Relaxed point defects in ScHf3N4 (Pm-3m)

Each is one defect in a periodic cell, named by the atoms that it adds and removes. Nearby atoms may have rearranged, and its site needn't be the most stable one. Unless it was free, the lattice is the bulk crystal's, which may come from another functional.

One interstitial N atom (Hf24N33Sc8), relaxed in r2SCAN with the lattice free:
65
Lattice="9.0842 -0.0014 -0.0014 -0.0014 9.0842 0.0014 -0.0014 0.0014 9.0842" pbc="T T T"
N 6.817 0.006 0.003
N 0.009 2.26 0.016
N 2.284 4.535 0.016
N 4.537 6.811 0.004
Hf 6.798 6.828 0.002
N 2.472 2.072 2.069
N 8.893 4.734 2.067
N 0.009 0.019 2.257
Hf 4.571 2.26 2.257
N 6.844 2.273 2.27
Hf 9.078 2.258 2.255
N 4.525 4.535 2.257
Hf 2.284 4.55 2.256
Hf 6.799 4.569 2.261
N 2.269 6.784 2.272
Hf 4.559 6.815 2.266
N 6.804 6.823 2.262
Hf 9.057 6.827 2.261
Hf 2.283 9.057 2.258
N 4.554 9.073 2.259
Hf 6.812 9.067 2.266
N 1.136 3.408 3.405
N 2.284 0.019 4.532
Hf 2.284 2.259 4.547
N 4.525 2.26 4.532
Sc 0 4.544 4.541
N 6.819 4.549 4.546
Sc 4.558 4.553 4.55
Hf 6.809 6.818 4.528
N 9.078 6.808 4.546
Sc 4.545 9.082 4.541
Sc 9.074 9.068 4.55
Hf 6.799 2.264 4.566
Hf 2.278 6.829 4.568
N 4.559 6.831 4.554
N 6.796 9.068 4.554
N 8.893 2.069 4.731
N 2.473 4.735 4.732
N 4.537 0.007 6.808
Hf 6.798 0.005 6.826
N 2.269 2.274 6.781
Hf 4.559 2.269 6.812
N 6.804 2.265 6.82
Hf 9.057 2.264 6.825
Hf 6.809 4.531 6.815
N 9.078 4.549 6.805
Hf 2.278 4.571 6.826
N 4.559 4.557 6.828
Hf 0.012 6.819 6.817
N 2.278 6.824 6.821
Hf 4.538 6.83 6.827
N 6.819 6.808 6.805
Hf 2.274 9.069 6.813
N 9.07 9.068 6.828
Hf 2.283 2.261 9.054
N 4.554 2.262 9.07
Hf 6.812 2.269 9.064
Sc 4.545 4.544 9.079
N 6.796 4.557 9.065
Sc 9.074 4.553 9.065
Hf 2.274 6.816 9.066
N 9.07 6.831 9.065
Sc -0.001 9.083 9.08
N 2.281 9.074 9.071
Sc 4.549 9.078 9.075
